Relaxed structures: IrGe on CdSe(10-10)

The contact is strained to fit the semiconductor's face, in one or more orientations, and the learned potential PET-MAD chose the terminations. DFT then relaxed each cell, with the semiconductor's middle held.

A periodic cell with two interfaces (Cd28Ge32Ir32Se28), relaxed in r2SCAN:
120
Lattice="0 7.0889 0 -8.6922 0 0 -1.8876 1.7584 43.215" pbc="T T T"
Se -8.692 0.879 0.627
Se -4.346 0.879 0.627
Cd -8.692 3.544 0.627
Cd -4.346 3.544 0.627
Se -8.692 4.424 3.136
Se -4.346 4.424 3.136
Cd -8.692 7.088 3.136
Cd -4.346 7.088 3.136
Se -6.519 0.879 4.391
Se -2.173 0.879 4.391
Cd -6.519 3.544 4.391
Cd -2.173 3.544 4.391
Se -6.48 4.427 6.898
Se -2.203 4.44 6.861
Cd -6.473 7.098 6.916
Cd -2.153 7.099 6.896
Cd -8.702 3.54 8.031
Se -8.673 0.884 8.136
Se -4.297 0.873 8.206
Cd -4.317 3.539 8.184
Se -8.917 4.423 10.5
Cd -8.686 7.058 10.634
Se -4.35 4.391 10.694
Cd -4.299 7.038 10.716
Cd -6.712 3.714 11.73
Se -6.5 0.933 11.761
Se -2.095 0.533 12.258
Cd -2.224 4.054 12.321
Ir -6.295 0.606 14.232
Ir -1.841 2.101 14.199
Ge -8.008 5.851 14.232
Ir -1.825 6.073 14.213
Ge -8.063 2.384 14.257
Ir -6.301 4.095 14.39
Ge -4.361 2.276 14.791
Ge -4.381 5.894 14.776
Ge -2.168 4.094 15.756
Ge -2.235 7.626 16.042
Ir -4.648 4.092 16.498
Ge -7.34 7.627 16.5
Ir -9.086 2.363 16.589
Ge -7.247 4.082 16.648
Ir -9.064 5.797 16.586
Ir -4.779 7.614 16.567
Ir -2.459 4.084 18.302
Ir -6.8 2.267 18.351
Ge -4.259 2.335 18.378
Ge -4.259 5.834 18.377
Ir -6.807 5.898 18.36
Ir -2.542 7.631 18.419
Ge -9.319 2.31 19.026
Ge -9.331 5.852 19.037
Ge -7.177 4.076 20.031
Ge -7.175 7.633 20.085
Ge -3.519 4.081 20.627
Ir -5.309 2.328 20.707
Ir -0.987 4.061 20.704
Ir -5.313 5.834 20.696
Ge -3.564 7.628 20.713
Ir -1.006 7.643 20.71
Ir -3.062 2.343 22.497
Ir -7.434 4.065 22.493
Ir -3.045 5.822 22.494
Ge -9.18 5.852 22.495
Ir -7.432 7.643 22.513
Ge -9.222 2.31 22.572
Ge -5.564 5.843 23.125
Ge -5.567 2.318 23.167
Ge -3.405 7.63 24.149
Ge -3.429 4.08 24.195
Ge -8.494 4.061 24.808
Ir -1.51 5.867 24.787
Ir -5.933 7.586 24.843
Ge -8.474 7.652 24.845
Ir -1.59 2.304 24.9
Ir -5.946 4.12 24.852
Ge -5.497 2.303 26.561
Ir -3.68 4.021 26.631
Ir -7.963 5.823 26.635
Ir -3.658 7.68 26.602
Ir -8.098 2.338 26.706
Ge -5.402 5.856 26.702
Ge -1.816 5.85 27.163
Ge -1.881 2.315 27.449
Ge -8.37 4.125 28.449
Ge -8.375 7.592 28.392
Ir -6.444 2.342 28.816
Ge -4.69 7.695 28.933
Ge -4.726 4.073 28.987
Ir -2.226 4.299 28.999
Ir -6.447 5.898 28.972
Ir -2.211 7.417 28.999
Cd -1.824 2.279 30.885
Se -1.957 5.853 30.949
Se -6.243 6.239 31.442
Cd -6.024 1.928 31.472
Se -8.388 2.611 32.511
Cd -8.444 5.26 32.492
Cd -4.056 5.28 32.575
Se -3.824 2.642 32.709
Cd -8.426 1.76 35.021
Se -8.447 6.181 35.003
Se -4.071 6.192 35.076
Cd -4.04 1.76 35.18
Se -6.264 2.644 36.316
Cd -6.272 5.315 36.297
Cd -1.898 5.316 36.316
Se -1.847 2.657 36.353
Cd -6.234 1.758 38.824
Cd -1.888 1.758 38.824
Se -6.234 6.182 38.824
Se -1.888 6.182 38.824
Se -8.407 2.638 40.078
Se -4.061 2.638 40.078
Cd -8.407 5.303 40.078
Cd -4.061 5.303 40.078
Cd -8.407 1.758 42.588
Cd -4.061 1.758 42.588
Se -8.407 6.182 42.588
Se -4.061 6.182 42.588

A periodic cell with two interfaces (Cd42Ge40Ir36Se42), relaxed in r2SCAN:
160
Lattice="0 7.0889 0 -13.0384 0 0 -1.1101 -1.7768 40.1005" pbc="T T T"
Se -13.038 0.879 0.627
Se -8.692 0.879 0.627
Se -4.346 0.879 0.627
Cd -13.038 3.544 0.627
Cd -8.692 3.544 0.627
Cd -4.346 3.544 0.627
Cd -13.038 0 3.136
Cd -8.692 0 3.136
Cd -4.346 0 3.136
Se -13.038 4.424 3.136
Se -8.692 4.424 3.136
Se -4.346 4.424 3.136
Se -10.865 0.879 4.391
Se -6.519 0.879 4.391
Se -2.173 0.879 4.391
Cd -10.865 3.544 4.391
Cd -6.519 3.544 4.391
Cd -2.173 3.544 4.391
Cd -10.868 -0.003 6.892
Cd -6.519 -0.006 6.897
Cd -2.144 -0.007 6.897
Se -10.906 4.424 6.886
Se -6.527 4.42 6.883
Se -2.136 4.414 6.91
Se -8.698 0.864 8.149
Se -4.332 0.86 8.132
Cd -8.721 3.52 8.072
Cd -4.337 3.516 8.077
Se -13.02 0.868 8.182
Cd -13.025 3.535 8.232
Cd -4.299 -0.059 10.634
Se -8.798 4.419 10.555
Se -4.43 4.405 10.581
Cd -13.033 -0.05 10.688
Cd -8.797 -0.026 10.661
Se -13.017 4.384 10.756
Se -6.527 0.903 11.732
Se -2.176 0.934 11.825
Cd -6.626 3.642 11.846
Cd -2.304 3.656 11.931
Se -10.889 0.835 12.032
Cd -10.817 3.57 12.088
Ge -6.651 0.584 14.172
Ir -1.613 0.736 14.284
Ge -6.946 4.133 14.434
Ge -13.264 5.854 14.358
Ge -10.297 0.527 14.585
Ir -1.689 3.908 14.555
Ge -10.048 4.115 14.617
Ge -12.804 2.362 14.665
Ge -3.434 2.293 14.893
Ir -8.454 2.131 14.993
Ge -3.181 5.874 14.953
Ir -8.402 6.091 14.968
Ir -5.669 2.276 15.713
Ir -5.573 5.967 15.652
Ir -12.335 0.406 16.007
Ir -12.332 4.297 16.065
Ge -1.798 0.596 16.808
Ge -1.748 4.172 17.012
Ir -9.775 0.611 17.137
Ir -9.71 4.104 17.066
Ge -7.791 2.373 17.278
Ge -7.747 5.904 17.253
Ge -5.371 4.148 17.398
Ge -5.368 0.568 17.483
Ir -3.431 2.375 17.483
Ir -3.436 5.935 17.529
Ge -11.406 2.373 17.631
Ge -11.299 5.899 17.777
Ir -0.72 2.302 18.447
Ir -0.696 5.984 18.426
Ir -7.485 0.588 18.905
Ir -7.507 4.148 18.924
Ge -9.908 0.587 19.605
Ge -9.932 4.143 19.611
Ir -4.742 4.199 19.816
Ir -4.762 0.534 19.852
Ge -2.888 2.35 19.872
Ge -2.783 5.933 19.953
Ge -13.475 4.151 20.114
Ge -13.53 0.596 20.221
Ir -11.563 2.348 20.192
Ir -11.577 5.933 20.28
Ge -6.362 2.382 20.445
Ge -6.447 5.891 20.493
Ir -8.816 2.351 21.155
Ir -8.849 5.919 21.179
Ir -2.561 4.063 21.612
Ir -2.602 0.677 21.683
Ge -5.046 0.584 22.332
Ge -4.915 4.161 22.396
Ir -12.897 4.194 22.548
Ir -12.882 0.556 22.586
Ge -10.98 2.347 22.56
Ge -10.94 5.906 22.718
Ge -8.57 0.598 22.826
Ge -8.54 4.127 22.799
Ir -6.539 2.415 22.929
Ir -6.616 5.871 23.024
Ge -1.581 5.923 23.08
Ge -1.45 2.377 23.259
Ir -4.004 -1.033 24.045
Ir -3.975 2.196 24.06
Ir -10.743 0.682 24.421
Ir -10.653 4.005 24.371
Ge -13.13 0.575 25.143
Ir -7.914 0.774 25.106
Ir -7.89 3.894 25.09
Ge -12.912 4.08 25.135
Ge -3.501 4.131 25.429
Ge -6.021 2.299 25.474
Ir -1.596 5.715 25.545
Ge -6.301 5.875 25.476
Ge -9.397 5.905 25.637
Ge -3.093 0.558 25.716
Ir -1.665 2.507 25.801
Ge -9.665 2.338 25.938
Se -5.434 2.617 28.045
Cd -5.522 5.349 28.015
Cd -9.71 5.429 28.226
Cd -0.978 5.424 28.164
Se -1.111 2.706 28.259
Se -9.8 2.684 28.37
Se -3.31 -0.929 29.332
Cd -3.298 1.728 29.4
Cd -7.522 1.757 29.427
Se -11.897 -0.908 29.517
Se -7.542 -0.889 29.537
Cd -12.03 1.716 29.463
Se -7.625 2.638 31.945
Se -3.305 2.64 31.911
Cd -3.302 5.308 31.858
Se -11.994 2.632 31.967
Cd -11.988 5.288 32.021
Cd -7.604 5.294 32.021
Se -9.798 -0.898 33.217
Se -5.419 -0.895 33.212
Se -1.152 -0.905 33.188
Cd -9.804 1.766 33.2
Cd -5.456 1.768 33.205
Cd -1.145 1.763 33.201
Se -9.802 2.647 35.709
Se -5.456 2.647 35.709
Se -1.11 2.647 35.709
Cd -9.802 5.312 35.709
Cd -5.456 5.312 35.709
Cd -1.11 5.312 35.709
Se -11.975 -0.897 36.964
Se -7.629 -0.897 36.964
Se -3.283 -0.897 36.964
Cd -11.975 1.767 36.964
Cd -7.629 1.767 36.964
Cd -3.283 1.767 36.964
Se -11.975 2.647 39.473
Se -7.629 2.647 39.473
Se -3.283 2.647 39.473
Cd -11.975 5.312 39.473
Cd -7.629 5.312 39.473
Cd -3.283 5.312 39.473

A periodic cell with two interfaces (Cd42Ge40Ir33Se43), relaxed in r2SCAN:
158
Lattice="0 7.0889 0 -13.0384 0 0 -2.6782 -1.207 40.1282" pbc="T T T"
Se -13.038 0.879 0.627
Se -8.692 0.879 0.627
Se -4.346 0.879 0.627
Cd -13.038 3.544 0.627
Cd -8.692 3.544 0.627
Cd -4.346 3.544 0.627
Cd -13.038 0 3.136
Cd -8.692 0 3.136
Cd -4.346 0 3.136
Se -13.038 4.424 3.136
Se -8.692 4.424 3.136
Se -4.346 4.424 3.136
Se -10.865 0.879 4.391
Se -6.519 0.879 4.391
Se -2.173 0.879 4.391
Cd -10.865 3.544 4.391
Cd -6.519 3.544 4.391
Cd -2.173 3.544 4.391
Se -2.177 4.442 6.842
Cd -10.758 0.023 6.931
Cd -6.596 0.028 6.938
Cd -2.181 0.009 6.89
Se -10.735 4.441 6.883
Se -6.674 4.446 6.868
Cd -12.969 3.547 7.938
Cd -4.436 3.522 7.875
Se -13.001 0.896 8.048
Se -4.371 0.883 8.106
Se -8.683 0.847 8.44
Cd -8.698 3.527 8.366
Se -4.426 4.463 10.323
Se -13.036 4.473 10.395
Cd -13.123 0.044 10.557
Cd -4.239 0.013 10.641
Se -8.704 4.373 10.912
Cd -8.694 -0.045 11.04
Cd -2.213 3.265 11.047
Se -2.133 0.854 11.925
Cd -11.079 3.624 11.995
Cd -6.328 3.635 11.992
Se -11.066 0.876 12.099
Se -6.327 0.872 12.15
Se -2.797 4.416 13.642
Ge -11.787 4.27 14.418
Ge -5.676 4.255 14.451
Ge -11.799 0.722 14.55
Ge -5.513 0.72 14.59
Ge -1.945 2.459 15.12
Ge -2.005 6.134 15.19
Ge -8.569 2.502 15.309
Ge -8.585 6.014 15.307
Ir -3.476 0.807 15.916
Ir -12.692 2.547 16.007
Ir -3.591 4.193 16.047
Ir -12.697 5.986 15.982
Ir -9.935 0.718 16.071
Ir -6.236 2.519 16.089
Ir -9.998 4.254 16.1
Ir -6.233 5.987 16.083
Ge -1.166 4.263 17.121
Ge -14.004 0.741 17.294
Ge -7.59 0.708 17.279
Ge -7.63 4.265 17.308
Ge -4.361 6.043 17.745
Ge -10.893 2.511 17.836
Ge -4.355 2.481 17.811
Ge -10.895 6.017 17.802
Ir -9.521 0.703 18.849
Ir -2.939 0.694 18.772
Ir -2.964 4.29 18.815
Ir -13.238 5.923 18.825
Ir -6.724 2.475 18.893
Ir -13.268 2.61 18.857
Ir -9.473 4.284 18.927
Ir -6.751 6.049 18.962
Ge -11.899 0.719 19.868
Ge -5.311 0.697 19.936
Ge -5.296 4.285 19.895
Ge -11.786 4.272 19.979
Ge -2.098 2.506 20.549
Ge -1.986 6.023 20.515
Ge -8.57 2.501 20.569
Ge -8.591 6.03 20.635
Ir -3.463 0.639 21.557
Ir -10.016 0.756 21.563
Ir -12.776 2.471 21.618
Ir -6.244 2.561 21.598
Ir -3.476 4.353 21.57
Ir -10.002 4.237 21.692
Ir -12.701 6.044 21.657
Ir -6.24 5.958 21.778
Ge -7.59 0.721 22.642
Ge -14.149 0.702 22.66
Ge -14.126 4.266 22.678
Ge -7.667 4.25 22.793
Ge -4.338 2.48 23.088
Ge -10.983 2.433 23.269
Ge -4.248 6.043 23.304
Ge -10.781 6.082 23.305
Ir -9.388 0.885 24.326
Ir -2.934 0.844 24.415
Ir -6.73 2.444 24.416
Ir -2.937 4.143 24.377
Ir -13.273 2.382 24.469
Ir -9.51 4.078 24.52
Ir -13.183 6.13 24.467
Ir -6.666 6.05 24.69
Ge -5.232 0.787 25.22
Ge -11.907 4.225 25.211
Ge -5.263 4.176 25.16
Ge -11.808 0.745 25.485
Ge -8.913 6.047 25.769
Ge -2.167 6.028 25.828
Ge -2.104 2.529 26.001
Ge -8.456 2.506 26.123
Ir -9.979 0.675 27.067
Cd -6.615 5.887 27.532
Cd -11.252 5.572 28.143
Se -11.23 2.845 28.235
Se -7.119 3.298 28.31
Se -2.492 2.941 28.372
Cd -2.485 5.759 28.361
Se -8.874 -0.237 29.264
Cd -4.926 2.176 29.327
Se -4.801 -0.472 29.356
Se -13.313 -0.601 29.609
Cd -13.311 2.042 29.61
Cd -9.115 2.397 29.786
Cd -9.214 5.979 31.838
Se -4.839 3.136 31.854
Cd -4.922 5.802 31.904
Se -13.574 3.106 32.029
Cd -13.55 5.762 32.123
Se -9.2 3.324 32.195
Se -2.746 -0.402 33.203
Se -11.344 -0.344 33.227
Se -7.04 -0.332 33.188
Cd -6.957 2.332 33.236
Cd -11.403 2.303 33.273
Cd -2.735 2.265 33.25
Se -11.37 3.217 35.737
Se -7.024 3.217 35.737
Se -2.678 3.217 35.737
Cd -11.37 5.881 35.737
Cd -7.024 5.881 35.737
Cd -2.678 5.881 35.737
Se -13.543 -0.328 36.992
Se -9.197 -0.328 36.992
Se -4.851 -0.328 36.992
Cd -13.543 2.337 36.992
Cd -9.197 2.337 36.992
Cd -4.851 2.337 36.992
Se -13.543 3.217 39.501
Se -9.197 3.217 39.501
Se -4.851 3.217 39.501
Cd -13.543 5.881 39.501
Cd -9.197 5.881 39.501
Cd -4.851 5.881 39.501

A periodic cell with two interfaces (Cd42Ge48Ir40Se42), relaxed in r2SCAN:
172
Lattice="0 7.0889 0 -13.0384 0 0 -3.6146 -1.258 42.1668" pbc="T T T"
Se -13.038 0.879 0.627
Se -8.692 0.879 0.627
Se -4.346 0.879 0.627
Cd -13.038 3.544 0.627
Cd -8.692 3.544 0.627
Cd -4.346 3.544 0.627
Cd -13.038 0 3.136
Cd -8.692 0 3.136
Cd -4.346 0 3.136
Se -13.038 4.424 3.136
Se -8.692 4.424 3.136
Se -4.346 4.424 3.136
Se -10.865 0.879 4.391
Se -6.519 0.879 4.391
Se -2.173 0.879 4.391
Cd -10.865 3.544 4.391
Cd -6.519 3.544 4.391
Cd -2.173 3.544 4.391
Cd -10.925 -0.065 6.907
Cd -6.521 -0.053 6.861
Cd -2.014 -0.057 6.892
Se -10.805 4.345 6.939
Se -6.671 4.388 6.904
Se -2.119 4.359 6.899
Cd -4.417 3.501 7.911
Se -4.29 0.859 7.958
Cd -12.977 3.286 8.023
Se -8.69 0.846 8.093
Se -12.996 0.664 8.4
Cd -8.718 3.505 8.438
Cd -4.289 0.002 10.435
Se -4.511 4.475 10.384
Cd -8.57 -0.171 10.506
Se -13.04 4.149 10.541
Se -8.771 4.354 11.002
Cd -12.962 -0.329 11.145
Se -6.455 1.161 11.508
Cd -2.342 3.46 11.506
Se -10.594 0.95 11.808
Se -2.284 0.739 11.912
Cd -6.357 3.923 12.189
Cd -11.236 3.575 12.429
Ge -12.873 5.712 13.801
Ge -6.32 1.604 13.901
Ge -9.784 0.315 14.047
Ge -2.984 3.806 14.008
Ge -2.799 0.181 14.402
Ge -9.421 3.739 14.641
Ge -6.245 5.548 14.672
Ge -12.891 1.958 14.794
Ir -5.118 3.441 15.244
Ir -11.747 3.998 15.252
Ir -5 0.367 15.438
Ir -8.265 1.758 15.374
Ir -1.627 5.298 15.449
Ir -8.531 5.799 15.379
Ir -11.687 -0.057 15.518
Ir -2.115 2.201 15.593
Ge -3.977 5.431 16.539
Ge -10.552 1.938 16.595
Ge -7.292 3.736 16.602
Ge -13.892 0.204 16.747
Ge -7.277 0.228 17.159
Ge -4.079 1.994 17.233
Ge -13.814 3.752 17.226
Ge -10.555 5.539 17.187
Ir -11.563 3.545 18.147
Ir -5.04 -0.068 18.216
Ir -8.573 2.179 18.198
Ir -5.305 3.964 18.175
Ir -8.28 5.319 18.185
Ir -11.836 0.431 18.276
Ir -2.104 5.695 18.298
Ir -1.807 1.776 18.351
Ge -9.571 0.17 19.299
Ge -6.286 1.93 19.28
Ge -12.855 5.488 19.309
Ge -3.079 3.701 19.371
Ge -9.563 3.709 19.881
Ge -6.299 5.481 19.917
Ge -3.066 0.161 19.964
Ge -12.856 1.947 19.963
Ir -8.256 1.747 20.936
Ir -11.813 3.94 20.931
Ir -11.583 -0.039 20.981
Ir -5.304 0.394 20.999
Ir -5.048 3.518 20.994
Ir -8.571 5.703 20.951
Ir -2.091 2.162 21.077
Ir -14.812 5.295 21.077
Ge -10.537 1.964 21.989
Ge -7.289 3.748 22.042
Ge -13.833 0.203 22.118
Ge -4.039 5.519 22.082
Ge -7.283 0.203 22.645
Ge -10.543 5.529 22.644
Ge -4.059 1.992 22.729
Ge -13.806 3.732 22.709
Ir -11.822 0.39 23.698
Ir -8.571 2.132 23.664
Ir -11.522 3.507 23.668
Ir -8.274 5.286 23.707
Ir -5.036 -0.046 23.792
Ir -14.82 1.732 23.816
Ir -5.305 3.984 23.769
Ir -2.077 5.657 23.893
Ge -6.307 1.935 24.748
Ge -9.577 0.154 24.757
Ge -12.82 5.468 24.767
Ge -3.084 3.676 24.899
Ge -12.781 1.976 25.345
Ge -9.478 3.691 25.289
Ge -3.076 0.178 25.438
Ge -6.412 5.548 25.436
Ir -11.596 -0.062 26.488
Ir -8.235 1.705 26.462
Ir -11.674 3.989 26.454
Ir -5.335 0.47 26.646
Ir -15.088 2.146 26.634
Ir -5.305 3.523 26.553
Ir -8.742 5.713 26.57
Ir -14.913 5.24 26.785
Ge -10.521 1.94 27.219
Ge -13.82 0.208 27.329
Ge -4.255 5.51 27.326
Ge -7.525 3.744 27.576
Ge -13.512 3.514 27.931
Ge -7.375 0.12 28.076
Ge -4.049 2.106 28.06
Ge -10.632 5.499 28.141
Cd -15.465 5.339 29.533
Se -7.849 3.488 30.208
Se -3.698 3.041 30.331
Se -12.6 3.128 30.294
Cd -11.743 5.796 30.496
Cd -7.535 6.153 30.517
Cd -10.086 2.509 31.314
Se -14.135 -0.536 31.448
Se -5.208 -0.33 31.528
Cd -14.639 2.047 31.612
Cd -5.943 2.194 31.6
Se -9.757 -0.095 31.752
Se -10.171 3.264 33.921
Cd -5.705 5.893 33.939
Se -14.523 3.095 34.038
Se -5.823 3.219 34.042
Cd -14.447 5.75 33.992
Cd -10.042 5.91 34.176
Cd -8.022 2.347 35.24
Se -12.303 -0.365 35.27
Se -3.533 -0.398 35.278
Se -7.833 -0.317 35.312
Cd -12.29 2.306 35.252
Cd -3.681 2.255 35.287
Se -12.307 3.166 37.776
Se -7.961 3.166 37.776
Se -3.615 3.166 37.776
Cd -12.307 5.83 37.776
Cd -7.961 5.83 37.776
Cd -3.615 5.83 37.776
Se -14.48 -0.379 39.03
Se -10.134 -0.379 39.03
Se -5.788 -0.379 39.03
Cd -14.48 2.286 39.03
Cd -10.134 2.286 39.03
Cd -5.788 2.286 39.03
Se -14.48 3.166 41.54
Se -10.134 3.166 41.54
Se -5.788 3.166 41.54
Cd -14.48 5.83 41.54
Cd -10.134 5.83 41.54
Cd -5.788 5.83 41.54
